Relaxed surfaces of Fe3Ga (Pm-3m)

Miller indices refer to the conventional cell with roughly a = 3.6 Å. A slab's termination, or an adsorbate's site, needn't be the most stable one. Unless it was free, the lattice is the bulk crystal's, which may come from another functional.

A (211) slab (42 Fe and 14 Ga atoms, net moment 107.8 μB), relaxed in r2SCAN:
56
Lattice="5.1499 0 0 0 12.6146 0 0 0 24.5465" pbc="T T F"
Ga 0 0.242 7.026
Fe 2.575 0.161 7.306
Fe 1.307 2.209 7.929
Fe 3.843 2.209 7.929
Fe 1.286 8.423 7.96
Fe 3.863 8.423 7.96
Ga 2.575 4.388 8.255
Ga 2.575 10.535 8.429
Fe 0 10.647 8.449
Fe 0 4.327 8.545
Fe 1.282 0.017 9.349
Fe 3.868 0.017 9.349
Fe 1.28 6.328 9.303
Fe 3.869 6.328 9.303
Fe 2.575 8.431 10.045
Ga 0 2.126 10.077
Fe 2.575 2.13 10.06
Ga 0 8.425 10.089
Fe 1.299 4.234 10.709
Fe 3.85 4.234 10.709
Fe 1.29 10.529 10.752
Fe 3.86 10.529 10.752
Ga 2.575 6.319 11.537
Fe 0 0.004 11.59
Ga 2.575 0.008 11.57
Fe 0 6.301 11.557
Fe 1.287 2.102 12.273
Fe 3.862 2.102 12.273
Fe 1.287 8.41 12.273
Fe 3.862 8.41 12.273
Ga 0 4.197 12.976
Fe 2.575 4.2 12.956
Ga 0 10.501 13.009
Fe 2.575 10.518 12.989
Fe 1.285 6.291 13.794
Fe 3.865 6.291 13.794
Fe 1.275 12.585 13.838
Fe 3.874 12.585 13.838
Fe 0 2.075 14.486
Ga 2.575 2.078 14.469
Fe 0 8.388 14.501
Ga 2.575 8.395 14.457
Fe 1.293 4.188 15.198
Fe 3.857 4.188 15.198
Fe 1.294 10.491 15.243
Fe 3.855 10.491 15.243
Fe 2.575 12.492 16.002
Fe 2.575 6.172 16.098
Ga 0 6.284 16.117
Ga 0 12.432 16.292
Fe 1.268 1.996 16.618
Fe 3.882 1.996 16.618
Fe 1.289 8.396 16.586
Fe 3.861 8.396 16.586
Fe 0 4.043 17.24
Ga 2.575 3.963 17.52

A (221) slab (27 Fe and 9 Ga atoms, net moment 69 μB), relaxed in r2SCAN with the first 16 atoms held:
36
Lattice="5.1499 0 0 2.5749 7.7248 0 0 0 24.4576" pbc="T T F"
Ga 2.575 6.008 10.105
Fe 5.15 6.008 10.105
Fe 1.287 3.862 10.712
Fe 3.862 3.862 10.712
Fe 2.575 1.717 11.318
Ga 5.15 1.717 11.318
Fe 3.862 7.296 11.925
Fe 6.437 7.296 11.925
Fe 2.575 5.15 12.532
Ga 5.15 5.15 12.532
Fe 1.287 3.004 13.139
Fe 3.862 3.004 13.139
Ga 2.575 0.858 13.746
Fe 5.15 0.858 13.746
Fe 3.862 6.437 14.353
Fe 6.437 6.437 14.353
Fe 1.276 1.221 7.208
Fe 3.874 1.221 7.208
Ga 5.15 6.748 7.395
Fe 2.575 6.859 7.718
Fe 3.892 4.721 8.319
Fe 6.407 4.721 8.319
Ga 2.575 2.627 8.821
Fe 5.15 2.595 8.892
Fe 1.305 0.42 9.49
Fe 3.845 0.42 9.49
Ga 2.575 4.257 14.918
Fe 5.15 4.261 14.923
Fe 1.261 2.116 15.615
Fe 3.888 2.116 15.615
Fe 5.15 7.707 16.135
Ga 5.15 0.014 16.4
Fe 3.882 5.556 16.681
Fe 6.418 5.556 16.681
Fe 2.575 3.357 17.286
Ga 5.15 3.479 17.414

A (211) slab (21 Fe and 7 Ga atoms, net moment 53.7 μB), relaxed in r2SCAN with the first 12 atoms held:
28
Lattice="5.1499 0 0 0 6.3073 0 0 0 23.8032" pbc="T T F"
Fe 1.287 2.102 10.043
Fe 3.862 2.102 10.043
Ga 0 4.205 10.787
Fe 2.575 4.205 10.787
Fe 1.287 0 11.53
Fe 3.862 0 11.53
Fe 0 2.102 12.273
Ga 2.575 2.102 12.273
Fe 1.287 4.205 13.017
Fe 3.862 4.205 13.017
Ga 0 0 13.76
Fe 2.575 0 13.76
Fe 1.256 0.03 7.234
Fe 3.894 0.03 7.234
Ga 0 2.233 7.599
Fe 2.575 2.15 7.86
Fe 1.291 4.198 8.562
Fe 3.859 4.198 8.562
Fe 0 0.02 9.301
Ga 2.575 6.296 9.352
Fe 1.284 2.127 14.492
Fe 3.866 2.127 14.492
Fe 0 4.109 15.344
Ga 2.575 4.24 15.343
Fe 1.289 0.009 15.932
Fe 3.861 0.009 15.932
Fe 2.575 2.072 16.547
Ga 0 1.985 16.835
